Relaxed crystal structures

YbNi4Au (F-43m), relaxed in r2SCAN:
{"group": "F-43m", "cell": {"a": 6.89}, "sites": [["Yb", "4a", 0, 0, 0], ["Ni", "16e", 0.6244, 0.6244, 0.6244], ["Au", "4c", 0.25, 0.25, 0.25]]}

MnNi4Sn (F-43m), relaxed in r2SCAN:
{"group": "F-43m", "cell": {"a": 6.731}, "sites": [["Mn", "4a", 0, 0, 0], ["Ni", "16e", 0.6251, 0.6251, 0.6251], ["Sn", "4c", 0.25, 0.25, 0.25]]}

CoNi4In (F-43m), relaxed in r2SCAN:
{"group": "F-43m", "cell": {"a": 6.669}, "sites": [["Co", "4a", 0, 0, 0], ["Ni", "16e", 0.6253, 0.6253, 0.6253], ["In", "4c", 0.25, 0.25, 0.25]]}

CoNi4Sn (F-43m), relaxed in r2SCAN:
{"group": "F-43m", "cell": {"a": 6.66}, "sites": [["Co", "4a", 0, 0, 0], ["Ni", "16e", 0.6254, 0.6254, 0.6254], ["Sn", "4c", 0.25, 0.25, 0.25]]}

MnNi4In (P4/mmm), relaxed in r2SCAN:
{"group": "P4/mmm", "cell": {"a": 3.718, "c": 10.745}, "sites": [["Mn", "1a", 0, 0, 0], ["Mn", "1c", 0.5, 0.5, 0], ["Ni", "4i", 0, 0.5, 0.1588], ["In", "2g", 0, 0, 0.3297], ["Ni", "2h", 0.5, 0.5, 0.3322], ["Ni", "2e", 0, 0.5, 0.5]]}

MnNi4In (P63mc), relaxed in r2SCAN:
{"group": "P6_3mc", "cell": {"a": 4.77, "c": 7.737}, "sites": [["Mn", "2b", "1/3", "2/3", 0.0625], ["In", "2b", "1/3", "2/3", 0.4325], ["Ni", "2a", 0, 0, -0.0055], ["Ni", "6c", 0.8314, 0.1686, 0.2448]]}
